Relaxed surfaces of Ti2ZnO (Cmcm)

Miller indices refer to the conventional cell with roughly a = 3.0 Å, b = 16.4 Å, c = 4.2 Å. A slab's termination, or an adsorbate's site, needn't be the most stable one. Unless it was free, the lattice is the bulk crystal's, which may come from another functional.

A (150) slab with H added as an adsorbate (HO32Ti64Zn32, net moment 1.7 μB), relaxed in r2SCAN with the first 64 atoms held:
129
Lattice="8.1839 0 0 0 22.2306 0 0 0 22.1811" pbc="T T F"
Zn 1.023 9.528 6.143
Zn 5.115 9.528 6.143
Zn 1.023 20.644 6.143
Zn 5.115 20.644 6.143
O 1.023 3.768 6.279
O 5.115 3.768 6.279
O 3.069 5.929 6.25
O 7.161 5.929 6.25
O 1.023 14.884 6.279
O 5.115 14.884 6.279
O 3.069 17.044 6.25
O 7.161 17.044 6.25
Ti 1.023 5.832 6.565
Ti 5.115 5.832 6.565
Ti 3.069 7.91 6.624
Ti 7.161 7.91 6.624
Ti 1.023 16.947 6.565
Ti 5.115 16.947 6.565
Ti 3.069 19.025 6.624
Ti 7.161 19.025 6.624
Ti 1.023 1.766 6.755
Ti 5.115 1.766 6.755
Ti 3.069 3.9 6.771
Ti 7.161 3.9 6.771
Ti 1.023 12.882 6.755
Ti 5.115 12.882 6.755
Ti 3.069 15.016 6.771
Ti 7.161 15.016 6.771
Zn 3.069 10.749 6.862
Zn 7.161 10.749 6.862
Zn 3.069 21.864 6.862
Zn 7.161 21.864 6.862
Zn 1.023 7.801 8.388
Zn 5.115 7.801 8.388
Zn 1.023 18.917 8.388
Zn 5.115 18.917 8.388
Ti 3.069 5.849 8.528
Ti 7.161 5.849 8.528
Ti 3.069 16.964 8.528
Ti 7.161 16.964 8.528
Ti 3.069 1.662 8.609
Ti 7.161 1.662 8.609
Ti 1.023 3.706 8.612
Ti 5.115 3.706 8.612
Ti 3.069 12.777 8.609
Ti 7.161 12.777 8.609
Ti 1.023 14.821 8.612
Ti 5.115 14.821 8.612
Ti 1.023 10.635 8.737
Ti 5.115 10.635 8.737
Ti 1.023 21.75 8.737
Ti 5.115 21.75 8.737
O 1.023 1.617 8.913
O 5.115 1.617 8.913
O 3.069 3.771 8.874
O 7.161 3.771 8.874
O 1.023 12.732 8.913
O 5.115 12.732 8.913
O 3.069 14.887 8.874
O 7.161 14.887 8.874
Zn 3.069 8.837 9.245
Zn 7.161 8.837 9.245
Zn 3.069 19.952 9.245
Zn 7.161 19.952 9.245
Zn 1.022 5.764 10.434
Zn 5.116 5.764 10.434
Zn 1.011 16.862 10.49
Zn 5.127 16.862 10.49
O 3.069 1.872 10.767
O 7.161 1.868 10.767
O 1.024 10.831 10.807
O 5.114 10.831 10.807
O 3.069 12.992 10.781
O 7.161 12.966 10.758
O 1.024 21.947 10.804
O 5.114 21.947 10.804
Ti 3.069 3.969 10.942
Ti 7.161 3.967 10.945
Ti 7.161 15.054 10.942
Ti 3.069 15.11 10.956
Ti 1.022 1.825 11.072
Ti 5.116 1.825 11.072
Ti 3.069 10.889 11.063
Ti 7.161 10.882 11.064
Ti 1.024 12.938 11.073
Ti 5.114 12.938 11.073
Zn 3.069 18.007 11.134
Ti 1 19.857 11.143
Ti 5.138 19.857 11.143
Ti 3.069 22.015 11.064
Ti 7.161 22.017 11.077
Ti 1.026 8.752 11.152
Ti 5.112 8.752 11.152
Zn 3.069 6.798 11.289
Zn 7.161 6.801 11.29
Zn 7.161 17.931 11.303
Zn 1.019 3.852 12.82
Zn 5.119 3.852 12.82
Zn 0.92 14.968 12.831
Zn 5.218 14.968 12.831
Ti 3.069 1.733 12.922
Ti 7.161 1.7 12.928
Ti 1.023 10.701 12.908
Ti 5.114 10.701 12.908
Ti 7.161 12.82 12.913
Ti 3.069 12.854 12.943
Ti 1.017 21.801 12.903
Ti 5.121 21.801 12.903
Ti 1.027 6.69 13.053
Ti 5.111 6.69 13.053
Ti 3.069 8.77 13.109
Ti 7.161 8.765 13.112
Ti 1.308 17.788 13.119
Ti 4.83 17.788 13.119
Ti 7.161 19.825 13.136
Ti 3.069 19.919 13.13
O 1.024 8.671 13.429
O 5.114 8.671 13.429
O 3.069 10.837 13.39
O 7.161 10.825 13.403
O 1.016 19.779 13.408
O 5.122 19.779 13.408
O 7.161 21.914 13.395
O 3.069 21.977 13.386
Zn 3.069 5.067 13.54
Zn 7.161 5.084 13.537
Zn 7.161 16.46 13.464
Zn 3.069 15.737 13.638
H 3.069 18.199 13.954

A (150) slab with H added as an adsorbate (HO32Ti64Zn32, net moment 0.3 μB), relaxed in r2SCAN with the first 64 atoms held:
129
Lattice="8.1839 0 0 0 22.2306 0 0 0 22.1811" pbc="T T F"
Zn 1.023 9.528 6.143
Zn 5.115 9.528 6.143
Zn 1.023 20.644 6.143
Zn 5.115 20.644 6.143
O 1.023 3.768 6.279
O 5.115 3.768 6.279
O 3.069 5.929 6.25
O 7.161 5.929 6.25
O 1.023 14.884 6.279
O 5.115 14.884 6.279
O 3.069 17.044 6.25
O 7.161 17.044 6.25
Ti 1.023 5.832 6.565
Ti 5.115 5.832 6.565
Ti 3.069 7.91 6.624
Ti 7.161 7.91 6.624
Ti 1.023 16.947 6.565
Ti 5.115 16.947 6.565
Ti 3.069 19.025 6.624
Ti 7.161 19.025 6.624
Ti 1.023 1.766 6.755
Ti 5.115 1.766 6.755
Ti 3.069 3.9 6.771
Ti 7.161 3.9 6.771
Ti 1.023 12.882 6.755
Ti 5.115 12.882 6.755
Ti 3.069 15.016 6.771
Ti 7.161 15.016 6.771
Zn 3.069 10.749 6.862
Zn 7.161 10.749 6.862
Zn 3.069 21.864 6.862
Zn 7.161 21.864 6.862
Zn 1.023 7.801 8.388
Zn 5.115 7.801 8.388
Zn 1.023 18.917 8.388
Zn 5.115 18.917 8.388
Ti 3.069 5.849 8.528
Ti 7.161 5.849 8.528
Ti 3.069 16.964 8.528
Ti 7.161 16.964 8.528
Ti 3.069 1.662 8.609
Ti 7.161 1.662 8.609
Ti 1.023 3.706 8.612
Ti 5.115 3.706 8.612
Ti 3.069 12.777 8.609
Ti 7.161 12.777 8.609
Ti 1.023 14.821 8.612
Ti 5.115 14.821 8.612
Ti 1.023 10.635 8.737
Ti 5.115 10.635 8.737
Ti 1.023 21.75 8.737
Ti 5.115 21.75 8.737
O 1.023 1.617 8.913
O 5.115 1.617 8.913
O 3.069 3.771 8.874
O 7.161 3.771 8.874
O 1.023 12.732 8.913
O 5.115 12.732 8.913
O 3.069 14.887 8.874
O 7.161 14.887 8.874
Zn 3.069 8.837 9.245
Zn 7.161 8.837 9.245
Zn 3.069 19.952 9.245
Zn 7.161 19.952 9.245
Zn 1.023 5.764 10.433
Zn 5.115 5.766 10.434
Zn 1.023 16.875 10.44
Zn 5.115 16.905 10.421
O 3.069 1.872 10.767
O 7.161 1.872 10.767
O 1.023 10.843 10.822
O 5.115 10.828 10.802
O 3.071 12.983 10.766
O 7.159 12.983 10.766
O 1.023 21.953 10.807
O 5.115 21.95 10.807
Ti 3.068 3.971 10.943
Ti 7.162 3.971 10.943
Ti 3.104 15.088 10.937
Ti 7.125 15.088 10.937
Ti 3.073 10.883 11.048
Ti 7.157 10.883 11.048
Ti 1.023 1.829 11.072
Ti 5.115 1.828 11.071
Ti 5.115 8.754 11.15
Ti 5.115 12.931 11.071
Ti 1.023 12.951 11.078
Ti 3.069 22.013 11.067
Ti 7.161 22.013 11.067
Ti 1.023 8.77 11.16
Ti 1.023 19.878 11.155
Ti 5.115 19.875 11.154
Zn 3.068 6.805 11.287
Zn 7.162 6.805 11.287
Zn 3.065 17.925 11.291
Zn 7.165 17.925 11.291
Zn 1.023 15.072 12.737
Zn 1.023 3.857 12.821
Zn 5.115 3.858 12.817
Ti 3.071 1.73 12.925
Ti 7.159 1.73 12.925
Ti 1.023 10.699 12.942
Ti 5.115 10.71 12.916
Ti 3.099 12.819 12.922
Ti 7.131 12.819 12.922
Zn 5.115 14.953 12.853
Ti 1.023 21.829 12.912
Ti 5.115 21.825 12.911
Ti 1.023 6.695 13.048
Ti 5.115 6.696 13.05
H 1.023 12.62 12.994
Ti 5.115 17.813 13.047
Ti 3.072 8.781 13.106
Ti 7.158 8.781 13.106
Ti 1.023 17.83 13.063
Ti 3.071 19.895 13.115
Ti 7.159 19.895 13.115
O 1.023 8.672 13.424
O 5.115 8.675 13.424
O 3.079 10.832 13.427
O 7.151 10.832 13.427
O 1.023 19.807 13.436
O 5.115 19.796 13.429
O 3.069 21.958 13.401
O 7.16 21.958 13.401
Zn 3.069 5.078 13.535
Zn 7.16 5.078 13.535
Zn 3.075 16.207 13.537
Zn 7.155 16.207 13.537

A (150) slab with N added as an adsorbate (NO32Ti64Zn32, net moment 0.4 μB), relaxed in r2SCAN with the first 64 atoms held:
129
Lattice="8.1839 0 0 0 22.2306 0 0 0 22.1811" pbc="T T F"
Zn 1.023 9.528 6.143
Zn 5.115 9.528 6.143
Zn 1.023 20.644 6.143
Zn 5.115 20.644 6.143
O 1.023 3.768 6.279
O 5.115 3.768 6.279
O 3.069 5.929 6.25
O 7.161 5.929 6.25
O 1.023 14.884 6.279
O 5.115 14.884 6.279
O 3.069 17.044 6.25
O 7.161 17.044 6.25
Ti 1.023 5.832 6.565
Ti 5.115 5.832 6.565
Ti 3.069 7.91 6.624
Ti 7.161 7.91 6.624
Ti 1.023 16.947 6.565
Ti 5.115 16.947 6.565
Ti 3.069 19.025 6.624
Ti 7.161 19.025 6.624
Ti 1.023 1.766 6.755
Ti 5.115 1.766 6.755
Ti 3.069 3.9 6.771
Ti 7.161 3.9 6.771
Ti 1.023 12.882 6.755
Ti 5.115 12.882 6.755
Ti 3.069 15.016 6.771
Ti 7.161 15.016 6.771
Zn 3.069 10.749 6.862
Zn 7.161 10.749 6.862
Zn 3.069 21.864 6.862
Zn 7.161 21.864 6.862
Zn 1.023 7.801 8.388
Zn 5.115 7.801 8.388
Zn 1.023 18.917 8.388
Zn 5.115 18.917 8.388
Ti 3.069 5.849 8.528
Ti 7.161 5.849 8.528
Ti 3.069 16.964 8.528
Ti 7.161 16.964 8.528
Ti 3.069 1.662 8.609
Ti 7.161 1.662 8.609
Ti 1.023 3.706 8.612
Ti 5.115 3.706 8.612
Ti 3.069 12.777 8.609
Ti 7.161 12.777 8.609
Ti 1.023 14.821 8.612
Ti 5.115 14.821 8.612
Ti 1.023 10.635 8.737
Ti 5.115 10.635 8.737
Ti 1.023 21.75 8.737
Ti 5.115 21.75 8.737
O 1.023 1.617 8.913
O 5.115 1.617 8.913
O 3.069 3.771 8.874
O 7.161 3.771 8.874
O 1.023 12.732 8.913
O 5.115 12.732 8.913
O 3.069 14.887 8.874
O 7.161 14.887 8.874
Zn 3.069 8.837 9.245
Zn 7.161 8.837 9.245
Zn 3.069 19.952 9.245
Zn 7.161 19.952 9.245
Zn 1.023 5.766 10.441
Zn 5.115 5.766 10.441
Zn 1.021 16.834 10.541
Zn 5.117 16.834 10.541
O 3.069 1.866 10.77
O 7.161 1.867 10.767
O 1.024 10.837 10.81
O 5.114 10.837 10.81
O 3.069 12.975 10.784
O 7.161 12.968 10.762
O 1.025 21.945 10.802
O 5.113 21.945 10.802
Ti 3.069 3.97 10.941
Ti 7.161 3.967 10.943
Ti 7.161 15.048 10.935
Ti 3.069 15.068 10.929
Ti 1.022 1.824 11.073
Ti 5.116 1.824 11.073
Ti 3.069 10.878 11.052
Ti 7.161 10.884 11.056
Ti 1.022 12.938 11.066
Ti 5.116 12.938 11.066
Zn 3.069 18.014 11.1
Ti 1.02 19.85 11.131
Ti 5.118 19.85 11.131
Ti 3.069 22.014 11.082
Ti 7.161 22.011 11.072
Ti 1.021 8.764 11.157
Ti 5.117 8.764 11.157
Zn 3.069 6.81 11.292
Zn 7.161 6.807 11.299
Zn 7.161 17.918 11.305
Zn 1.019 3.86 12.817
Zn 5.119 3.86 12.817
Zn 0.951 14.967 12.814
Zn 5.187 14.967 12.814
Ti 3.069 1.712 12.928
Ti 7.161 1.706 12.925
Ti 1.023 10.725 12.909
Ti 5.115 10.725 12.909
Ti 7.161 12.85 12.924
Ti 1.031 21.788 12.887
Ti 5.107 21.788 12.887
Ti 3.069 12.917 12.955
Ti 1.034 6.709 13.061
Ti 5.103 6.709 13.061
Ti 3.069 8.795 13.104
Ti 7.161 8.785 13.115
Ti 7.161 19.838 13.103
Ti 1.22 17.781 13.179
Ti 4.917 17.781 13.179
Ti 3.069 19.797 13.178
O 1.025 8.695 13.433
O 5.113 8.695 13.433
O 3.069 10.891 13.365
O 7.161 10.852 13.403
O 0.991 19.772 13.4
O 5.147 19.772 13.4
O 3.069 21.918 13.383
O 7.161 21.914 13.369
Zn 3.069 5.069 13.54
Zn 7.161 5.095 13.534
Zn 7.161 16.337 13.501
Zn 3.069 15.801 13.649
N 3.069 17.834 13.796

A (150) slab with H added as an adsorbate (HO32Ti64Zn32), relaxed in RPBE with the first 64 atoms held:
129
Lattice="8.3079 0 0 0 22.5863 0 0 0 22.3223" pbc="T T F"
Zn 1.038 4.16 6.103
Zn 5.192 4.16 6.103
Zn 1.038 15.453 6.103
Zn 5.192 15.453 6.103
O 1.038 9.578 6.19
O 5.192 9.578 6.19
O 1.038 20.871 6.19
O 5.192 20.871 6.19
O 3.115 0.497 6.27
O 7.269 0.497 6.27
O 3.115 11.79 6.27
O 7.269 11.79 6.27
Ti 1.038 0.364 6.583
Ti 5.192 0.364 6.583
Ti 3.115 2.498 6.623
Ti 7.269 2.498 6.623
Ti 1.038 11.657 6.583
Ti 5.192 11.657 6.583
Ti 3.115 13.791 6.623
Ti 7.269 13.791 6.623
Zn 3.115 5.473 6.846
Zn 7.269 5.473 6.846
Ti 1.038 7.596 6.761
Ti 5.192 7.596 6.761
Ti 3.115 9.717 6.782
Ti 7.269 9.717 6.782
Zn 3.115 16.766 6.846
Zn 7.269 16.766 6.846
Ti 1.038 18.89 6.761
Ti 5.192 18.89 6.761
Ti 3.115 21.01 6.782
Ti 7.269 21.01 6.782
Zn 1.038 2.412 8.42
Zn 5.192 2.412 8.42
Zn 1.038 13.705 8.42
Zn 5.192 13.705 8.42
Ti 3.115 0.436 8.572
Ti 7.269 0.436 8.572
Ti 3.115 11.729 8.572
Ti 7.269 11.729 8.572
Ti 3.115 7.533 8.654
Ti 7.269 7.533 8.654
Ti 3.115 18.827 8.654
Ti 7.269 18.827 8.654
Ti 1.038 5.354 8.753
Ti 5.192 5.354 8.753
Ti 1.038 9.598 8.752
Ti 5.192 9.598 8.752
Ti 1.038 16.647 8.753
Ti 5.192 16.647 8.753
Ti 1.038 20.891 8.752
Ti 5.192 20.891 8.752
O 1.038 7.472 8.946
O 5.192 7.472 8.946
O 3.115 9.647 8.941
O 7.269 9.647 8.941
O 1.038 18.766 8.946
O 5.192 18.766 8.946
O 3.115 20.94 8.941
O 7.269 20.94 8.941
Zn 3.115 3.504 9.272
Zn 7.269 3.504 9.272
Zn 3.115 14.797 9.272
Zn 7.269 14.797 9.272
Zn 1.033 11.692 10.549
Zn 5.198 11.692 10.549
Zn 1.019 0.386 10.594
Zn 5.212 0.386 10.594
O 1.045 5.548 10.879
O 5.186 5.548 10.879
O 3.115 7.713 10.877
O 7.269 7.724 10.894
O 1.046 16.831 10.881
O 5.185 16.831 10.881
O 3.115 19.03 10.888
O 7.269 18.999 10.888
Ti 7.269 5.624 11.006
Ti 7.269 16.901 11.004
Ti 3.115 5.575 11.106
Ti 3.115 9.843 11.068
Ti 7.269 9.837 11.07
Ti 3.115 16.875 11.131
Ti 7.269 21.1 11.063
Ti 3.115 21.167 11.082
Zn 3.115 1.58 11.24
Ti 1.036 7.659 11.167
Ti 5.195 7.659 11.167
Ti 1.039 18.94 11.164
Ti 5.192 18.94 11.164
Ti 0.973 3.464 11.255
Ti 5.258 3.464 11.255
Ti 0.997 14.753 11.252
Ti 5.234 14.753 11.252
Zn 3.115 12.788 11.379
Zn 7.269 12.777 11.425
Zn 7.269 1.496 11.456
Ti 0.965 5.473 13.047
Ti 5.266 5.473 13.047
Ti 3.115 7.641 13.042
Zn 1.018 9.71 12.981
Zn 5.213 9.71 12.981
Ti 3.115 18.898 13.049
Zn 0.942 20.985 12.99
Zn 5.289 20.985 12.99
Ti 7.269 7.514 13.096
Ti 0.969 16.758 13.056
Ti 5.262 16.758 13.056
Ti 7.269 18.793 13.086
Ti 1.319 1.387 13.248
Ti 4.912 1.387 13.248
Ti 3.115 3.568 13.216
Ti 1.073 12.681 13.198
Ti 5.158 12.681 13.198
Ti 3.115 14.823 13.196
Ti 7.269 3.52 13.318
Ti 7.269 14.83 13.308
O 1.041 3.399 13.539
O 5.189 3.399 13.539
O 3.115 5.665 13.493
O 1.05 14.678 13.55
O 5.181 14.678 13.55
O 3.115 16.913 13.52
Zn 3.115 10.984 13.73
Zn 7.269 11.064 13.718
Zn 7.269 22.55 13.666
O 7.269 5.552 13.848
Zn 3.115 21.915 13.801
O 7.269 16.847 13.853
H 3.115 1.823 14.008

A (150) slab with H added as an adsorbate (HO32Ti64Zn32), relaxed in RPBE with the first 64 atoms held:
129
Lattice="8.3079 0 0 0 22.5863 0 0 0 22.3223" pbc="T T F"
Zn 1.038 4.16 6.103
Zn 5.192 4.16 6.103
Zn 1.038 15.453 6.103
Zn 5.192 15.453 6.103
O 1.038 9.578 6.19
O 5.192 9.578 6.19
O 1.038 20.871 6.19
O 5.192 20.871 6.19
O 3.115 0.497 6.27
O 7.269 0.497 6.27
O 3.115 11.79 6.27
O 7.269 11.79 6.27
Ti 1.038 0.364 6.583
Ti 5.192 0.364 6.583
Ti 3.115 2.498 6.623
Ti 7.269 2.498 6.623
Ti 1.038 11.657 6.583
Ti 5.192 11.657 6.583
Ti 3.115 13.791 6.623
Ti 7.269 13.791 6.623
Zn 3.115 5.473 6.846
Zn 7.269 5.473 6.846
Ti 1.038 7.596 6.761
Ti 5.192 7.596 6.761
Ti 3.115 9.717 6.782
Ti 7.269 9.717 6.782
Zn 3.115 16.766 6.846
Zn 7.269 16.766 6.846
Ti 1.038 18.89 6.761
Ti 5.192 18.89 6.761
Ti 3.115 21.01 6.782
Ti 7.269 21.01 6.782
Zn 1.038 2.412 8.42
Zn 5.192 2.412 8.42
Zn 1.038 13.705 8.42
Zn 5.192 13.705 8.42
Ti 3.115 0.436 8.572
Ti 7.269 0.436 8.572
Ti 3.115 11.729 8.572
Ti 7.269 11.729 8.572
Ti 3.115 7.533 8.654
Ti 7.269 7.533 8.654
Ti 3.115 18.827 8.654
Ti 7.269 18.827 8.654
Ti 1.038 5.354 8.753
Ti 5.192 5.354 8.753
Ti 1.038 9.598 8.752
Ti 5.192 9.598 8.752
Ti 1.038 16.647 8.753
Ti 5.192 16.647 8.753
Ti 1.038 20.891 8.752
Ti 5.192 20.891 8.752
O 1.038 7.472 8.946
O 5.192 7.472 8.946
O 3.115 9.647 8.941
O 7.269 9.647 8.941
O 1.038 18.766 8.946
O 5.192 18.766 8.946
O 3.115 20.94 8.941
O 7.269 20.94 8.941
Zn 3.115 3.504 9.272
Zn 7.269 3.504 9.272
Zn 3.115 14.797 9.272
Zn 7.269 14.797 9.272
Zn 5.192 11.71 10.543
Zn 1.038 0.409 10.551
Zn 5.192 0.41 10.553
Zn 1.038 11.689 10.551
O 5.192 5.548 10.874
O 1.038 5.554 10.876
O 3.116 7.715 10.892
O 7.269 7.715 10.892
O 1.038 16.848 10.881
O 5.192 16.847 10.881
O 3.116 19.02 10.878
O 7.269 19.02 10.878
Ti 3.117 5.597 11.023
Ti 7.268 5.597 11.023
Ti 3.15 9.838 11.065
Ti 7.235 9.838 11.065
Ti 3.115 16.893 11.065
Ti 7.27 16.893 11.065
Ti 3.116 21.14 11.068
Ti 7.269 21.14 11.068
Ti 5.192 7.638 11.188
Ti 1.038 7.652 11.205
Ti 1.038 18.961 11.167
Ti 5.192 18.96 11.167
Ti 1.038 3.488 11.266
Ti 5.192 3.484 11.265
Ti 1.038 14.77 11.253
Ti 5.192 14.769 11.252
Zn 3.115 1.513 11.407
Zn 7.27 1.513 11.407
Zn 3.112 12.79 11.405
Zn 7.273 12.79 11.405
Zn 1.038 9.863 12.888
Zn 5.192 9.697 13.013
Ti 1.038 16.788 13.041
Ti 5.192 16.785 13.04
Zn 1.038 21.023 12.973
Zn 5.192 21.022 12.974
Ti 1.038 5.485 13.124
Ti 5.192 5.5 13.103
Ti 3.129 7.527 13.082
Ti 7.256 7.527 13.082
Ti 3.116 18.904 13.061
Ti 7.269 18.904 13.061
Ti 1.038 1.414 13.199
Ti 5.192 1.416 13.203
H 1.038 7.405 13.177
Ti 1.038 12.724 13.202
Ti 5.192 12.709 13.191
Ti 3.117 14.845 13.237
Ti 7.268 14.845 13.237
Ti 3.117 3.586 13.26
Ti 7.268 3.586 13.26
O 5.192 3.407 13.548
O 1.038 3.408 13.55
O 1.038 14.72 13.556
O 5.192 14.71 13.55
O 3.116 16.924 13.632
O 7.269 16.924 13.632
Zn 3.127 11.052 13.735
Zn 7.258 11.052 13.735
Zn 3.115 22.333 13.714
Zn 7.27 22.333 13.714
O 3.135 5.608 13.812
O 7.25 5.608 13.812

A (150) slab with H added as an adsorbate (HO32Ti64Zn32), relaxed in RPBE with the first 64 atoms held:
129
Lattice="8.3079 0 0 0 22.5863 0 0 0 22.3223" pbc="T T F"
Zn 1.038 4.16 6.103
Zn 5.192 4.16 6.103
Zn 1.038 15.453 6.103
Zn 5.192 15.453 6.103
O 1.038 9.578 6.19
O 5.192 9.578 6.19
O 1.038 20.871 6.19
O 5.192 20.871 6.19
O 3.115 0.497 6.27
O 7.269 0.497 6.27
O 3.115 11.79 6.27
O 7.269 11.79 6.27
Ti 1.038 0.364 6.583
Ti 5.192 0.364 6.583
Ti 3.115 2.498 6.623
Ti 7.269 2.498 6.623
Ti 1.038 11.657 6.583
Ti 5.192 11.657 6.583
Ti 3.115 13.791 6.623
Ti 7.269 13.791 6.623
Zn 3.115 5.473 6.846
Zn 7.269 5.473 6.846
Ti 1.038 7.596 6.761
Ti 5.192 7.596 6.761
Ti 3.115 9.717 6.782
Ti 7.269 9.717 6.782
Zn 3.115 16.766 6.846
Zn 7.269 16.766 6.846
Ti 1.038 18.89 6.761
Ti 5.192 18.89 6.761
Ti 3.115 21.01 6.782
Ti 7.269 21.01 6.782
Zn 1.038 2.412 8.42
Zn 5.192 2.412 8.42
Zn 1.038 13.705 8.42
Zn 5.192 13.705 8.42
Ti 3.115 0.436 8.572
Ti 7.269 0.436 8.572
Ti 3.115 11.729 8.572
Ti 7.269 11.729 8.572
Ti 3.115 7.533 8.654
Ti 7.269 7.533 8.654
Ti 3.115 18.827 8.654
Ti 7.269 18.827 8.654
Ti 1.038 5.354 8.753
Ti 5.192 5.354 8.753
Ti 1.038 9.598 8.752
Ti 5.192 9.598 8.752
Ti 1.038 16.647 8.753
Ti 5.192 16.647 8.753
Ti 1.038 20.891 8.752
Ti 5.192 20.891 8.752
O 1.038 7.472 8.946
O 5.192 7.472 8.946
O 3.115 9.647 8.941
O 7.269 9.647 8.941
O 1.038 18.766 8.946
O 5.192 18.766 8.946
O 3.115 20.94 8.941
O 7.269 20.94 8.941
Zn 3.115 3.504 9.272
Zn 7.269 3.504 9.272
Zn 3.115 14.797 9.272
Zn 7.269 14.797 9.272
Zn 5.187 11.711 10.538
Zn 1.039 0.413 10.564
Zn 5.192 0.428 10.561
Zn 1.044 11.669 10.564
O 1.039 5.524 10.708
O 5.193 5.561 10.898
O 3.122 7.71 10.938
O 7.263 7.714 10.941
O 1.032 16.846 10.883
O 5.198 16.846 10.882
O 3.116 19.03 10.898
O 7.269 19.01 10.878
Ti 3.114 16.921 11.002
Ti 3.088 5.588 11.082
Ti 7.297 5.589 11.082
Ti 3.154 9.824 11.072
Ti 7.233 9.83 11.071
Ti 7.269 16.862 11.112
Ti 7.265 21.149 11.071
Ti 3.121 21.15 11.068
Ti 1.039 7.552 11.156
Ti 1.039 18.959 11.171
Ti 5.191 18.959 11.169
Ti 1.038 3.536 11.315
Ti 5.193 3.52 11.304
Ti 5.193 7.622 11.251
Ti 1.083 14.765 11.253
Ti 5.146 14.769 11.252
Zn 3.11 1.548 11.415
Zn 7.275 1.543 11.418
Zn 3.114 12.777 11.431
Zn 7.271 12.796 11.375
Zn 1.05 9.807 12.876
Zn 5.178 9.658 13.05
Ti 7.267 18.933 13.041
Zn 1.045 21.024 12.973
Zn 5.186 21.02 12.98
Ti 1.113 16.786 13.056
Ti 5.114 16.784 13.053
Ti 3.117 18.833 13.094
Ti 1.035 1.416 13.215
Ti 5.196 1.425 13.206
Ti 5.194 5.551 13.178
Ti 2.961 7.517 13.153
Ti 7.423 7.519 13.154
Ti 1 12.718 13.192
Ti 5.231 12.698 13.191
Ti 7.266 14.848 13.181
Ti 3.103 3.628 13.301
Ti 7.281 3.627 13.303
Ti 3.114 14.852 13.307
Ti 1.037 5.53 13.503
O 5.203 14.7 13.545
O 7.267 16.95 13.496
O 1.039 3.404 13.602
O 5.192 3.411 13.563
O 1.021 14.709 13.552
Zn 7.256 10.992 13.724
Zn 3.129 11.075 13.719
Zn 3.118 22.337 13.707
Zn 7.267 22.329 13.719
O 3.113 16.875 13.849
O 3.171 5.594 13.935
O 7.214 5.594 13.937
H 1.038 7.333 14.05

A (150) slab with H added as an adsorbate (HO32Ti64Zn32), relaxed in RPBE with the first 64 atoms held:
129
Lattice="8.3079 0 0 0 22.5863 0 0 0 22.3223" pbc="T T F"
Zn 1.038 4.16 6.103
Zn 5.192 4.16 6.103
Zn 1.038 15.453 6.103
Zn 5.192 15.453 6.103
O 1.038 9.578 6.19
O 5.192 9.578 6.19
O 1.038 20.871 6.19
O 5.192 20.871 6.19
O 3.115 0.497 6.27
O 7.269 0.497 6.27
O 3.115 11.79 6.27
O 7.269 11.79 6.27
Ti 1.038 0.364 6.583
Ti 5.192 0.364 6.583
Ti 3.115 2.498 6.623
Ti 7.269 2.498 6.623
Ti 1.038 11.657 6.583
Ti 5.192 11.657 6.583
Ti 3.115 13.791 6.623
Ti 7.269 13.791 6.623
Zn 3.115 5.473 6.846
Zn 7.269 5.473 6.846
Ti 1.038 7.596 6.761
Ti 5.192 7.596 6.761
Ti 3.115 9.717 6.782
Ti 7.269 9.717 6.782
Zn 3.115 16.766 6.846
Zn 7.269 16.766 6.846
Ti 1.038 18.89 6.761
Ti 5.192 18.89 6.761
Ti 3.115 21.01 6.782
Ti 7.269 21.01 6.782
Zn 1.038 2.412 8.42
Zn 5.192 2.412 8.42
Zn 1.038 13.705 8.42
Zn 5.192 13.705 8.42
Ti 3.115 0.436 8.572
Ti 7.269 0.436 8.572
Ti 3.115 11.729 8.572
Ti 7.269 11.729 8.572
Ti 3.115 7.533 8.654
Ti 7.269 7.533 8.654
Ti 3.115 18.827 8.654
Ti 7.269 18.827 8.654
Ti 1.038 5.354 8.753
Ti 5.192 5.354 8.753
Ti 1.038 9.598 8.752
Ti 5.192 9.598 8.752
Ti 1.038 16.647 8.753
Ti 5.192 16.647 8.753
Ti 1.038 20.891 8.752
Ti 5.192 20.891 8.752
O 1.038 7.472 8.946
O 5.192 7.472 8.946
O 3.115 9.647 8.941
O 7.269 9.647 8.941
O 1.038 18.766 8.946
O 5.192 18.766 8.946
O 3.115 20.94 8.941
O 7.269 20.94 8.941
Zn 3.115 3.504 9.272
Zn 7.269 3.504 9.272
Zn 3.115 14.797 9.272
Zn 7.269 14.797 9.272
Zn 5.192 0.425 10.548
Zn 1.038 11.691 10.55
Zn 5.192 11.695 10.547
Zn 1.038 0.383 10.562
O 1.038 5.559 10.877
O 5.192 5.558 10.881
O 3.116 7.725 10.88
O 7.269 7.725 10.88
O 1.038 16.835 10.879
O 5.192 16.831 10.876
O 3.117 19.014 10.879
O 7.268 19.014 10.879
Ti 3.116 5.6 11.06
Ti 7.269 5.6 11.06
Ti 3.118 9.843 11.069
Ti 7.267 9.843 11.069
Ti 3.116 16.889 11.058
Ti 7.269 16.889 11.058
Ti 3.167 21.136 11.076
Ti 7.218 21.136 11.076
Ti 1.038 3.481 11.246
Ti 1.038 7.666 11.167
Ti 5.192 7.665 11.17
Ti 1.038 18.939 11.174
Ti 5.192 18.936 11.173
Ti 5.192 3.481 11.255
Ti 1.038 14.758 11.253
Ti 5.192 14.756 11.253
Zn 3.107 1.516 11.394
Zn 7.278 1.516 11.394
Zn 3.115 12.785 11.401
Zn 7.27 12.785 11.401
Zn 1.038 21.033 12.835
Ti 1.038 5.498 13.039
Ti 5.192 5.498 13.047
Zn 1.038 9.722 12.977
Zn 5.192 9.72 12.981
Zn 5.192 20.968 13.029
Ti 3.114 7.607 13.065
Ti 7.271 7.607 13.065
Ti 1.038 16.758 13.054
Ti 5.192 16.759 13.055
Ti 3.122 18.842 13.06
Ti 7.263 18.842 13.06
Ti 1.038 1.417 13.227
Ti 5.192 1.437 13.19
Ti 3.116 3.564 13.243
Ti 7.269 3.564 13.243
Ti 1.038 12.69 13.199
Ti 5.192 12.689 13.198
Ti 3.117 14.828 13.247
Ti 7.268 14.828 13.247
O 1.038 3.423 13.547
O 5.192 3.43 13.557
O 1.038 14.686 13.552
O 5.192 14.685 13.554
O 3.114 5.632 13.653
O 7.271 5.632 13.653
Zn 3.115 11.032 13.724
Zn 7.27 11.032 13.724
O 3.114 16.891 13.685
O 7.27 16.891 13.685
Zn 3.154 22.364 13.679
Zn 7.231 22.364 13.679
H 1.038 22.395 14.266
